Relaxed structures from a DFT study of interstitial O at the 1/2⟨111⟩ edge dislocation in Ta (Im-3m)

They can include metastable forms and reference structures, such as a clean host or a free molecule. Learned potentials proposed many of the starting structures, and made any amorphous part.

The defect in the dipole's cell (OTa414), relaxed in PBEsol with the first 228 atoms held:
415
Lattice="32.7401 0 0 0.522 27.8847 -2.6796 0 0 8.0389" pbc="T T T"
Ta 11.855 17.828 -1.352
Ta 14.636 17.769 -1.359
Ta 6.124 22.392 -1.351
Ta 14.77 22.425 -1.352
Ta 9.01 22.459 -1.354
Ta 11.891 22.471 -1.352
Ta 6.016 26.922 -1.368
Ta 8.977 27.024 -1.365
Ta 6.289 17.736 -1.341
Ta 9.064 17.816 -1.35
Ta 11.919 27.045 -1.347
Ta 14.866 26.98 -1.337
Ta 6.184 5.792 -0.051
Ta 9.29 5.956 -0.074
Ta 5.526 10.532 -0.064
Ta 8.22 10.731 -0.057
Ta 6.456 1.334 -0.024
Ta 15.372 1.312 -0.002
Ta 9.433 1.44 -0.022
Ta 12.394 1.43 0
Ta 0.31 5.53 -0.017
Ta 21.514 5.519 -0.007
Ta 3.221 5.647 -0.031
Ta 18.609 5.633 0.006
Ta 15.654 5.775 0.022
Ta 24.496 10.09 -0.008
Ta 27.282 10.057 -0.012
Ta 30.071 10.093 -0.016
Ta 21.73 10.191 0.004
Ta 32.836 10.195 -0.029
Ta 2.827 10.346 -0.049
Ta 18.999 10.337 0.022
Ta 16.301 10.52 0.037
Ta 13.612 10.721 0.035
Ta 10.917 10.816 -0.008
Ta 5.425 15.317 -0.012
Ta 16.416 15.313 -0.011
Ta 8.166 15.443 -0.017
Ta 13.68 15.44 -0.005
Ta 10.923 15.487 -0.01
Ta 8.097 20.133 -0.005
Ta 13.757 20.134 -0.019
Ta 10.927 20.164 -0.012
Ta 8.014 24.724 -0.022
Ta 13.852 24.733 -0.004
Ta 10.933 24.766 -0.014
Ta 12.561 5.95 0.053
Ta 7.46 8.271 1.176
Ta 10.058 8.4 1.231
Ta 2.375 3.358 1.334
Ta 17.459 3.445 1.331
Ta 5.379 3.523 1.317
Ta 14.437 3.62 1.349
Ta 8.407 3.675 1.308
Ta 11.422 3.705 1.332
Ta 26.337 7.727 1.329
Ta 29.168 7.74 1.324
Ta 23.509 7.775 1.338
Ta 31.992 7.807 1.313
Ta 2.052 7.918 1.29
Ta 4.8 8.064 1.252
Ta 20.884 12.626 1.33
Ta 1.853 12.686 1.319
Ta 18.179 12.797 1.345
Ta 4.556 12.866 1.307
Ta 7.261 13.045 1.297
Ta 10 13.134 1.318
Ta 15.557 17.735 1.316
Ta 7.211 17.77 1.335
Ta 9.994 17.827 1.328
Ta 12.784 17.816 1.326
Ta 7.087 22.419 1.327
Ta 15.732 22.398 1.326
Ta 9.971 22.469 1.326
Ta 12.85 22.462 1.329
Ta 15.854 26.941 1.343
Ta 7.006 26.964 1.311
Ta 9.959 27.041 1.319
Ta 12.899 27.032 1.338
Ta 20.7 7.869 1.353
Ta 17.931 8 1.388
Ta 15.235 8.176 1.435
Ta 15.479 12.982 1.357
Ta 12.756 13.113 1.352
Ta 12.629 8.385 1.503
Ta 4.202 5.692 2.644
Ta 7.202 5.856 2.614
Ta 10.363 5.958 2.646
Ta 1.011 10.242 2.645
Ta 3.728 10.404 2.624
Ta 6.424 10.602 2.617
Ta 9.121 10.777 2.63
Ta 4.454 1.229 2.664
Ta 16.371 1.258 2.674
Ta 7.45 1.376 2.654
Ta 13.385 1.398 2.68
Ta 10.42 1.453 2.664
Ta 22.477 5.488 2.669
Ta 31.122 5.47 2.668
Ta 1.277 5.566 2.659
Ta 19.581 5.592 2.681
Ta 16.645 5.724 2.694
Ta 13.601 5.907 2.734
Ta 25.423 10.071 2.669
Ta 28.213 10.061 2.667
Ta 30.996 10.12 2.661
Ta 22.649 10.151 2.679
Ta 19.905 10.285 2.695
Ta 17.199 10.456 2.713
Ta 14.51 10.66 2.716
Ta 11.815 10.803 2.696
Ta 3.613 15.205 2.676
Ta 17.322 15.259 2.665
Ta 6.336 15.366 2.664
Ta 14.595 15.405 2.675
Ta 9.084 15.467 2.664
Ta 11.843 15.481 2.672
Ta 6.216 20.083 2.682
Ta 9.04 20.15 2.671
Ta 14.699 20.112 2.657
Ta 11.871 20.161 2.666
Ta 6.058 24.664 2.655
Ta 8.988 24.746 2.66
Ta 14.828 24.707 2.678
Ta 11.906 24.763 2.67
Ta 8.321 8.349 3.827
Ta 5.696 8.124 3.917
Ta 3.371 3.411 4.008
Ta 18.457 3.39 4.005
Ta 6.389 3.582 3.99
Ta 15.448 3.561 4.022
Ta 9.412 3.696 3.997
Ta 12.428 3.689 4.02
Ta 27.281 7.724 4.008
Ta 0.189 7.84 3.988
Ta 21.633 7.833 4.026
Ta 24.45 7.754 4.015
Ta 30.111 7.757 4.001
Ta 2.975 7.963 3.957
Ta 10.906 8.393 4.021
Ta 21.789 12.573 4.006
Ta 32.78 12.575 4.008
Ta 2.755 12.745 3.994
Ta 19.079 12.739 4.021
Ta 5.456 12.93 3.983
Ta 16.379 12.921 4.033
Ta 8.17 13.087 3.979
Ta 10.92 13.139 4.009
Ta 13.668 13.081 4.038
Ta 5.37 17.695 4.024
Ta 16.476 17.695 3.991
Ta 8.136 17.797 4.011
Ta 10.925 17.831 4.008
Ta 13.711 17.797 4.004
Ta 8.049 22.442 4.005
Ta 13.809 22.446 4.009
Ta 10.931 22.473 4.006
Ta 16.845 26.896 4.022
Ta 7.993 26.998 3.992
Ta 10.939 27.048 4.005
Ta 13.882 27.01 4.021
Ta 18.849 7.953 4.055
Ta 16.126 8.109 4.093
Ta 13.497 8.335 4.184
Ta 17.372 1.202 5.349
Ta 5.456 1.284 5.339
Ta 8.444 1.413 5.335
Ta 32.085 5.498 5.346
Ta 2.246 5.605 5.333
Ta 5.189 5.74 5.317
Ta 8.249 5.922 5.276
Ta 26.352 10.06 5.348
Ta 29.143 10.073 5.346
Ta 31.918 10.155 5.336
Ta 1.921 10.292 5.318
Ta 4.627 10.466 5.299
Ta 7.32 10.672 5.3
Ta 10.018 10.806 5.327
Ta 18.225 15.203 5.339
Ta 7.25 15.409 5.342
Ta 10.004 15.482 5.346
Ta 12.814 20.15 5.343
Ta 15.638 20.085 5.333
Ta 9.983 20.16 5.349
Ta 7.038 24.697 5.336
Ta 9.961 24.76 5.342
Ta 11.407 1.449 5.353
Ta 14.378 1.357 5.36
Ta 20.549 5.554 5.356
Ta 17.63 5.677 5.368
Ta 14.644 5.837 5.394
Ta 11.507 5.959 5.377
Ta 23.571 10.117 5.355
Ta 20.815 10.236 5.369
Ta 18.097 10.394 5.388
Ta 15.404 10.589 5.397
Ta 12.712 10.77 5.39
Ta 4.518 15.263 5.351
Ta 15.508 15.362 5.352
Ta 12.762 15.465 5.354
Ta 7.156 20.11 5.358
Ta 15.805 24.675 5.359
Ta 12.879 24.753 5.352
Ta 9.189 8.391 6.52
Ta 3.892 8.011 6.624
Ta 6.586 8.191 6.572
Ta 4.373 3.466 6.682
Ta 16.456 3.501 6.696
Ta 7.401 3.637 6.664
Ta 10.419 3.708 6.684
Ta 13.432 3.663 6.708
Ta 25.393 7.737 6.691
Ta 28.225 7.728 6.686
Ta 22.569 7.802 6.701
Ta 31.052 7.78 6.677
Ta 1.123 7.877 6.66
Ta 19.771 7.909 6.722
Ta 0.948 12.629 6.683
Ta 19.98 12.682 6.695
Ta 3.656 12.804 6.67
Ta 17.279 12.858 6.708
Ta 6.357 12.991 6.659
Ta 14.575 13.037 6.719
Ta 9.083 13.117 6.666
Ta 11.839 13.132 6.7
Ta 17.023 8.051 6.76
Ta 14.357 8.252 6.83
Ta 11.758 8.401 6.805
Ta 25.491 17.122 -1.377
Ta 22.799 17.283 -1.397
Ta 20.105 17.486 -1.396
Ta 17.389 17.649 -1.374
Ta 23.602 22.032 -1.426
Ta 20.587 22.198 -1.383
Ta 17.661 22.328 -1.364
Ta 23.81 26.538 -1.389
Ta 26.798 26.458 -1.383
Ta 29.75 26.462 -1.361
Ta 20.819 26.681 -1.366
Ta 3.019 26.77 -1.357
Ta 28.183 17.057 -1.304
Ta 30.891 17.197 -1.284
Ta 0.84 17.421 -1.292
Ta 3.545 17.599 -1.321
Ta 26.75 21.932 -1.312
Ta 33.04 22.153 -1.292
Ta 3.232 22.285 -1.327
Ta 32.745 26.601 -1.35
Ta 17.835 26.843 -1.347
Ta 29.978 21.946 -1.195
Ta 24.7 19.551 -0.183
Ta 22.076 19.766 -0.109
Ta 19.358 19.928 -0.065
Ta 25.759 24.216 -0.098
Ta 22.748 24.317 -0.057
Ta 27.269 0.849 -0.026
Ta 24.311 0.902 -0.035
Ta 30.217 0.886 -0.006
Ta 0.448 1.013 -0.001
Ta 21.346 0.998 -0.029
Ta 3.451 1.175 -0.012
Ta 18.365 1.151 -0.016
Ta 24.4 5.445 -0.014
Ta 27.28 5.417 -0.012
Ta 30.161 5.448 -0.012
Ta 27.283 14.746 0.001
Ta 24.537 14.809 -0.034
Ta 30.034 14.787 0.03
Ta 21.824 14.957 -0.038
Ta 32.75 14.958 0.018
Ta 2.714 15.144 0.003
Ta 19.126 15.145 -0.025
Ta 27.292 19.509 0.042
Ta 2.495 19.923 0.043
Ta 5.281 20.049 0.008
Ta 16.574 20.052 -0.031
Ta 28.785 24.197 -0.01
Ta 31.822 24.305 0.009
Ta 2.107 24.484 -0.008
Ta 19.751 24.485 -0.025
Ta 5.08 24.627 -0.023
Ta 16.786 24.634 -0.001
Ta 32.508 19.764 0.088
Ta 29.886 19.513 0.204
Ta 24.623 21.992 1.249
Ta 26.306 3.132 1.321
Ta 29.227 3.144 1.329
Ta 23.377 3.186 1.317
Ta 32.154 3.225 1.337
Ta 20.434 3.295 1.317
Ta 26.36 12.408 1.329
Ta 29.119 12.416 1.337
Ta 23.61 12.482 1.323
Ta 31.87 12.52 1.335
Ta 26.387 17.098 1.325
Ta 23.696 17.224 1.287
Ta 21.005 17.422 1.28
Ta 18.298 17.598 1.298
Ta 21.574 22.151 1.289
Ta 4.2 22.324 1.34
Ta 18.631 22.288 1.31
Ta 24.802 26.515 1.288
Ta 27.801 26.503 1.29
Ta 30.767 26.515 1.327
Ta 21.814 26.632 1.304
Ta 1.019 26.666 1.328
Ta 4.022 26.824 1.318
Ta 18.831 26.788 1.326
Ta 29.08 17.091 1.39
Ta 31.786 17.276 1.394
Ta 1.742 17.483 1.377
Ta 4.457 17.648 1.351
Ta 27.908 21.962 1.41
Ta 31.032 22.026 1.422
Ta 1.284 22.2 1.359
Ta 25.579 19.551 2.529
Ta 22.959 19.689 2.545
Ta 26.592 24.408 2.518
Ta 22.345 0.948 2.647
Ta 25.307 0.874 2.64
Ta 22.726 14.901 2.64
Ta 20.026 15.085 2.65
Ta 20.274 19.883 2.6
Ta 17.506 20.014 2.64
Ta 23.711 24.291 2.617
Ta 20.75 24.435 2.647
Ta 28.257 0.861 2.653
Ta 31.207 0.927 2.677
Ta 1.449 1.069 2.674
Ta 19.364 1.093 2.658
Ta 25.36 5.431 2.666
Ta 28.241 5.423 2.667
Ta 28.202 14.746 2.69
Ta 25.449 14.781 2.655
Ta 30.944 14.831 2.709
Ta 0.912 15.021 2.691
Ta 3.421 19.968 2.707
Ta 29.83 24.236 2.684
Ta 32.84 24.38 2.678
Ta 3.097 24.537 2.665
Ta 17.773 24.589 2.674
Ta 28.154 19.46 2.808
Ta 30.764 19.576 2.833
Ta 0.676 19.819 2.751
O 27.706 22.937 3.413
Ta 27.279 3.135 4.006
Ta 24.356 3.166 3.995
Ta 30.199 3.167 4.014
Ta 0.396 3.266 4.018
Ta 21.42 3.252 3.993
Ta 24.525 12.448 4.003
Ta 27.279 12.399 4.011
Ta 30.038 12.44 4.018
Ta 27.283 17.07 4.026
Ta 24.592 17.169 3.97
Ta 21.904 17.356 3.959
Ta 2.643 17.541 4.049
Ta 19.204 17.545 3.97
Ta 25.746 21.99 3.961
Ta 22.582 22.095 3.955
Ta 2.267 22.242 4.036
Ta 19.609 22.247 3.984
Ta 5.163 22.36 4.014
Ta 16.696 22.366 4.001
Ta 25.772 26.532 4.004
Ta 28.764 26.465 4.003
Ta 31.749 26.549 4.012
Ta 22.806 26.593 3.986
Ta 2.017 26.718 4.007
Ta 19.828 26.738 4.004
Ta 5.021 26.877 3.994
Ta 29.987 17.126 4.072
Ta 32.688 17.348 4.075
Ta 32.117 22.084 4.067
Ta 29.246 21.776 4.164
Ta 23.836 19.614 5.193
Ta 23.322 0.933 5.324
Ta 26.286 0.876 5.33
Ta 29.235 0.872 5.347
Ta 20.355 1.046 5.332
Ta 26.32 5.425 5.346
Ta 29.201 5.434 5.347
Ta 23.438 5.469 5.346
Ta 23.629 14.847 5.32
Ta 26.364 14.756 5.348
Ta 20.926 15.023 5.326
Ta 26.434 19.512 5.275
Ta 21.18 19.827 5.266
Ta 18.435 19.974 5.308
Ta 27.795 24.146 5.293
Ta 24.75 24.251 5.298
Ta 21.749 24.373 5.321
Ta 18.758 24.54 5.347
Ta 4.093 24.583 5.341
Ta 32.194 0.968 5.361
Ta 2.449 1.121 5.351
Ta 29.121 14.755 5.38
Ta 31.849 14.888 5.385
Ta 1.81 15.087 5.367
Ta 1.571 19.874 5.421
Ta 4.345 20.013 5.377
Ta 30.813 24.231 5.369
Ta 1.101 24.427 5.359
Ta 31.602 19.699 5.472
Ta 29.008 19.411 5.575
Ta 25.334 3.148 6.675
Ta 28.255 3.136 6.686
Ta 22.4 3.22 6.673
Ta 31.175 3.192 6.696
Ta 1.382 3.309 6.697
Ta 19.445 3.342 6.68
Ta 25.442 12.423 6.685
Ta 28.201 12.402 6.694
Ta 22.698 12.522 6.683
Ta 30.957 12.475 6.697

The defect in the dipole's cell (OTa414), relaxed in PBEsol with the first 229 atoms held:
415
Lattice="32.7401 0 0 0.522 27.8847 -2.6796 0 0 8.0389" pbc="T T T"
Ta 6.124 22.392 -1.351
Ta 9.01 22.459 -1.354
Ta 3.021 26.77 -1.357
Ta 6.016 26.922 -1.368
Ta 8.977 27.024 -1.365
Ta 0.838 17.426 -1.303
Ta 3.545 17.599 -1.323
Ta 6.289 17.736 -1.341
Ta 9.064 17.816 -1.35
Ta 33.022 22.151 -1.322
Ta 3.224 22.286 -1.338
Ta 32.755 26.607 -1.344
Ta 6.184 5.792 -0.051
Ta 9.29 5.956 -0.074
Ta 5.526 10.532 -0.064
Ta 8.22 10.731 -0.057
Ta 30.217 0.892 0.003
Ta 0.45 1.016 0.001
Ta 3.452 1.175 -0.011
Ta 6.456 1.334 -0.024
Ta 9.433 1.44 -0.022
Ta 12.394 1.43 0
Ta 24.4 5.441 -0.013
Ta 27.278 5.415 -0.011
Ta 30.16 5.448 -0.01
Ta 0.31 5.53 -0.017
Ta 21.514 5.519 -0.007
Ta 3.221 5.647 -0.031
Ta 18.609 5.633 0.006
Ta 15.654 5.775 0.022
Ta 24.496 10.09 -0.008
Ta 27.282 10.057 -0.012
Ta 30.071 10.093 -0.016
Ta 32.836 10.195 -0.029
Ta 2.827 10.346 -0.049
Ta 16.301 10.52 0.037
Ta 13.612 10.721 0.035
Ta 10.917 10.816 -0.008
Ta 32.749 14.962 0.012
Ta 2.711 15.147 0.001
Ta 5.425 15.317 -0.012
Ta 8.166 15.443 -0.017
Ta 10.923 15.487 -0.01
Ta 2.491 19.928 0.037
Ta 5.278 20.05 0.007
Ta 8.097 20.133 -0.005
Ta 2.1 24.481 -0.013
Ta 5.075 24.625 -0.025
Ta 8.014 24.724 -0.022
Ta 12.561 5.95 0.053
Ta 7.46 8.271 1.176
Ta 10.058 8.4 1.231
Ta 29.222 3.143 1.336
Ta 32.152 3.226 1.341
Ta 2.375 3.358 1.334
Ta 5.379 3.523 1.317
Ta 14.437 3.62 1.349
Ta 8.407 3.675 1.308
Ta 11.422 3.705 1.332
Ta 26.337 7.727 1.329
Ta 29.168 7.74 1.324
Ta 23.509 7.775 1.338
Ta 31.992 7.807 1.313
Ta 2.052 7.918 1.29
Ta 4.8 8.064 1.252
Ta 29.122 12.422 1.332
Ta 31.87 12.525 1.331
Ta 1.853 12.686 1.319
Ta 4.556 12.866 1.307
Ta 7.261 13.045 1.297
Ta 10 13.134 1.318
Ta 7.211 17.77 1.335
Ta 9.994 17.827 1.328
Ta 4.193 22.325 1.336
Ta 7.087 22.419 1.327
Ta 9.971 22.469 1.326
Ta 1.018 26.662 1.331
Ta 4.022 26.824 1.318
Ta 7.006 26.964 1.311
Ta 9.959 27.041 1.319
Ta 20.7 7.869 1.353
Ta 17.931 8 1.388
Ta 15.235 8.176 1.435
Ta 12.756 13.113 1.352
Ta 1.737 17.488 1.371
Ta 4.455 17.65 1.35
Ta 1.268 22.199 1.351
Ta 12.629 8.385 1.503
Ta 4.202 5.692 2.644
Ta 7.202 5.856 2.614
Ta 10.363 5.958 2.646
Ta 1.011 10.242 2.645
Ta 3.728 10.404 2.624
Ta 6.424 10.602 2.617
Ta 9.121 10.777 2.63
Ta 31.204 0.927 2.684
Ta 1.449 1.067 2.677
Ta 4.454 1.229 2.664
Ta 7.45 1.376 2.654
Ta 10.42 1.453 2.664
Ta 25.359 5.426 2.667
Ta 28.238 5.42 2.67
Ta 22.477 5.488 2.669
Ta 31.122 5.47 2.668
Ta 1.277 5.566 2.659
Ta 19.581 5.592 2.681
Ta 16.645 5.724 2.694
Ta 13.601 5.907 2.734
Ta 25.423 10.071 2.669
Ta 28.213 10.061 2.667
Ta 30.996 10.12 2.661
Ta 17.199 10.456 2.713
Ta 14.51 10.66 2.716
Ta 11.815 10.803 2.696
Ta 30.944 14.846 2.698
Ta 0.909 15.026 2.688
Ta 3.613 15.205 2.676
Ta 6.336 15.366 2.664
Ta 9.084 15.467 2.664
Ta 0.666 19.828 2.743
Ta 3.415 19.972 2.705
Ta 6.216 20.083 2.682
Ta 9.04 20.15 2.671
Ta 32.833 24.369 2.678
Ta 3.096 24.533 2.661
Ta 6.058 24.664 2.655
Ta 8.988 24.746 2.66
Ta 8.321 8.349 3.827
Ta 5.696 8.124 3.917
Ta 27.276 3.122 4.009
Ta 30.196 3.165 4.017
Ta 0.395 3.265 4.02
Ta 3.371 3.411 4.008
Ta 6.389 3.582 3.99
Ta 15.448 3.561 4.022
Ta 9.412 3.696 3.997
Ta 12.428 3.689 4.02
Ta 27.281 7.724 4.008
Ta 0.189 7.84 3.988
Ta 21.633 7.833 4.026
Ta 24.45 7.754 4.015
Ta 30.111 7.757 4.001
Ta 2.975 7.963 3.957
Ta 10.906 8.393 4.021
Ta 30.04 12.447 4.013
Ta 32.78 12.575 4.008
Ta 2.755 12.745 3.994
Ta 5.456 12.93 3.983
Ta 8.17 13.087 3.979
Ta 10.92 13.139 4.009
Ta 2.639 17.546 4.044
Ta 5.37 17.695 4.024
Ta 8.136 17.797 4.011
Ta 2.249 22.244 4.026
Ta 5.159 22.36 4.012
Ta 8.049 22.442 4.005
Ta 31.755 26.557 4.019
Ta 2.019 26.716 4.007
Ta 5.021 26.875 3.994
Ta 7.993 26.998 3.992
Ta 10.939 27.048 4.005
Ta 18.849 7.953 4.055
Ta 16.126 8.109 4.093
Ta 32.679 17.36 4.059
Ta 13.497 8.335 4.184
Ta 5.456 1.284 5.339
Ta 8.444 1.413 5.335
Ta 26.318 5.417 5.347
Ta 29.198 5.43 5.35
Ta 23.439 5.462 5.347
Ta 32.085 5.498 5.346
Ta 2.246 5.605 5.333
Ta 5.189 5.74 5.317
Ta 8.249 5.922 5.276
Ta 26.352 10.06 5.348
Ta 29.143 10.073 5.346
Ta 31.918 10.155 5.336
Ta 1.921 10.292 5.318
Ta 4.627 10.466 5.299
Ta 7.32 10.672 5.3
Ta 10.018 10.806 5.327
Ta 7.25 15.409 5.342
Ta 10.004 15.482 5.346
Ta 9.983 20.16 5.349
Ta 4.088 24.581 5.337
Ta 7.038 24.697 5.336
Ta 9.961 24.76 5.342
Ta 29.233 0.866 5.36
Ta 32.195 0.968 5.363
Ta 2.45 1.121 5.352
Ta 11.407 1.449 5.353
Ta 20.549 5.554 5.356
Ta 17.63 5.677 5.368
Ta 14.644 5.837 5.394
Ta 11.507 5.959 5.377
Ta 15.404 10.589 5.397
Ta 12.712 10.77 5.39
Ta 31.848 14.901 5.376
Ta 1.809 15.088 5.364
Ta 4.518 15.263 5.351
Ta 1.574 19.88 5.41
Ta 4.345 20.013 5.374
Ta 7.156 20.11 5.358
Ta 1.099 24.425 5.352
Ta 9.189 8.391 6.52
Ta 3.892 8.011 6.624
Ta 6.586 8.191 6.572
Ta 28.249 3.129 6.692
Ta 31.172 3.193 6.699
Ta 1.382 3.31 6.697
Ta 4.373 3.466 6.682
Ta 7.401 3.637 6.664
Ta 10.419 3.708 6.684
Ta 13.432 3.663 6.708
Ta 25.393 7.737 6.691
Ta 28.225 7.728 6.686
Ta 22.569 7.802 6.701
Ta 31.052 7.78 6.677
Ta 1.123 7.877 6.66
Ta 19.771 7.909 6.722
Ta 30.956 12.482 6.692
Ta 0.948 12.629 6.683
Ta 3.656 12.804 6.67
Ta 6.357 12.991 6.659
Ta 9.083 13.117 6.666
Ta 11.839 13.132 6.7
Ta 17.023 8.051 6.76
Ta 14.357 8.252 6.83
Ta 11.758 8.401 6.805
Ta 25.492 17.118 -1.387
Ta 22.797 17.307 -1.415
Ta 20.103 17.471 -1.434
Ta 17.376 17.64 -1.402
Ta 11.848 17.828 -1.355
Ta 14.621 17.766 -1.367
Ta 20.592 22.215 -1.367
Ta 17.672 22.334 -1.38
Ta 14.773 22.43 -1.357
Ta 11.89 22.474 -1.354
Ta 28.188 17.077 -1.325
Ta 30.886 17.219 -1.301
Ta 26.724 21.924 -1.334
Ta 29.978 21.973 -1.273
Ta 23.591 22.056 -1.303
Ta 26.809 26.438 -1.349
Ta 23.835 26.541 -1.344
Ta 29.77 26.477 -1.335
Ta 20.835 26.698 -1.336
Ta 17.843 26.85 -1.339
Ta 11.92 27.045 -1.347
Ta 14.87 26.979 -1.336
Ta 21.826 14.955 -0.051
Ta 19.122 15.12 -0.053
Ta 24.708 19.543 -0.146
Ta 22.071 19.762 -0.099
Ta 19.335 19.909 -0.146
Ta 16.557 20.051 -0.055
Ta 27.274 0.844 -0.005
Ta 24.331 0.886 -0.02
Ta 21.365 1.002 -0.022
Ta 18.368 1.155 -0.011
Ta 15.37 1.312 0
Ta 21.732 10.188 0.002
Ta 19 10.331 0.018
Ta 27.287 14.748 -0.01
Ta 24.542 14.806 -0.039
Ta 30.036 14.801 0.018
Ta 16.412 15.307 -0.02
Ta 13.675 15.436 -0.008
Ta 27.298 19.483 0.002
Ta 13.75 20.138 -0.03
Ta 10.924 20.166 -0.014
Ta 25.796 24.2 0.004
Ta 28.817 24.195 0.012
Ta 22.752 24.336 0
Ta 31.832 24.311 0.008
Ta 19.764 24.488 0.004
Ta 16.8 24.638 0.002
Ta 13.859 24.734 -0.006
Ta 10.934 24.767 -0.014
Ta 32.508 19.768 0.079
Ta 29.883 19.541 0.169
Ta 21.004 17.357 1.237
Ta 26.306 3.128 1.328
Ta 23.384 3.183 1.319
Ta 20.439 3.294 1.319
Ta 17.457 3.447 1.333
Ta 26.364 12.405 1.324
Ta 23.614 12.481 1.319
Ta 20.884 12.613 1.324
Ta 18.176 12.782 1.335
Ta 26.394 17.084 1.31
Ta 23.703 17.22 1.278
Ta 18.271 17.571 1.266
Ta 15.531 17.727 1.304
Ta 12.777 17.816 1.322
Ta 24.617 21.984 1.316
Ta 21.544 22.146 1.346
Ta 18.609 22.275 1.296
Ta 15.729 22.402 1.322
Ta 12.85 22.467 1.324
Ta 27.803 26.443 1.337
Ta 24.837 26.505 1.33
Ta 30.766 26.517 1.343
Ta 21.837 26.636 1.337
Ta 18.837 26.791 1.341
Ta 15.854 26.944 1.343
Ta 12.901 27.032 1.338
Ta 15.476 12.979 1.353
Ta 29.087 17.109 1.37
Ta 31.783 17.29 1.381
Ta 27.882 21.93 1.364
Ta 31.02 22.038 1.382
Ta 25.576 19.511 2.525
Ta 20.084 19.66 2.468
Ta 25.453 14.776 2.649
Ta 22.729 14.899 2.632
Ta 20.019 15.055 2.628
Ta 22.935 19.673 2.573
Ta 17.427 20.004 2.622
Ta 14.675 20.11 2.649
Ta 23.804 24.319 2.649
Ta 25.315 0.859 2.659
Ta 28.255 0.851 2.677
Ta 22.357 0.951 2.657
Ta 19.367 1.099 2.667
Ta 16.37 1.259 2.676
Ta 13.384 1.399 2.68
Ta 22.651 10.149 2.678
Ta 19.906 10.277 2.691
Ta 28.207 14.753 2.681
Ta 17.307 15.236 2.652
Ta 14.583 15.396 2.672
Ta 11.838 15.479 2.672
Ta 11.864 20.165 2.663
Ta 26.815 24.198 2.678
Ta 29.817 24.221 2.694
Ta 20.756 24.469 2.682
Ta 17.786 24.579 2.688
Ta 14.837 24.708 2.676
Ta 11.907 24.765 2.669
Ta 28.144 19.483 2.781
Ta 30.742 19.623 2.817
O 21.357 21.038 3.311
Ta 21.894 17.34 3.938
Ta 24.359 3.156 4
Ta 21.424 3.25 3.997
Ta 18.456 3.392 4.007
Ta 24.528 12.449 3.999
Ta 27.283 12.401 4.006
Ta 21.793 12.566 4
Ta 19.081 12.722 4.009
Ta 16.375 12.913 4.029
Ta 13.663 13.077 4.037
Ta 27.287 17.068 4.011
Ta 24.589 17.18 3.959
Ta 19.171 17.481 3.955
Ta 16.446 17.679 3.981
Ta 10.918 17.831 4.007
Ta 13.696 17.792 4.002
Ta 25.777 21.956 3.983
Ta 32.03 22.099 4.047
Ta 19.631 22.233 3.967
Ta 16.688 22.37 4
Ta 10.931 22.476 4.005
Ta 13.809 22.451 4.006
Ta 25.832 26.477 4.009
Ta 28.789 26.457 4.026
Ta 22.843 26.595 4.014
Ta 19.839 26.746 4.02
Ta 16.851 26.892 4.02
Ta 13.885 27.008 4.021
Ta 29.988 17.16 4.056
Ta 28.935 21.939 4.08
Ta 22.818 22.25 4.098
Ta 23.876 19.646 5.238
Ta 21.189 19.832 5.222
Ta 26.294 0.848 5.347
Ta 23.344 0.918 5.34
Ta 20.367 1.049 5.343
Ta 26.367 14.756 5.338
Ta 23.634 14.858 5.314
Ta 20.927 15.017 5.306
Ta 18.217 15.182 5.318
Ta 15.496 15.356 5.348
Ta 26.462 19.473 5.262
Ta 18.419 19.957 5.272
Ta 15.623 20.086 5.327
Ta 12.807 20.153 5.34
Ta 17.37 1.204 5.351
Ta 14.378 1.356 5.36
Ta 23.573 10.118 5.354
Ta 20.818 10.232 5.366
Ta 18.098 10.388 5.385
Ta 29.123 14.771 5.371
Ta 12.755 15.461 5.353
Ta 24.792 24.242 5.357
Ta 27.808 24.182 5.369
Ta 30.82 24.256 5.375
Ta 21.756 24.43 5.379
Ta 18.768 24.555 5.365
Ta 15.813 24.676 5.359
Ta 12.882 24.753 5.352
Ta 29.023 19.497 5.523
Ta 31.623 19.699 5.46
Ta 25.333 3.139 6.684
Ta 22.406 3.217 6.678
Ta 19.449 3.341 6.682
Ta 16.454 3.501 6.697
Ta 25.445 12.422 6.681
Ta 28.203 12.405 6.689
Ta 22.702 12.525 6.678
Ta 19.983 12.67 6.684
Ta 17.279 12.851 6.701
Ta 14.573 13.034 6.717
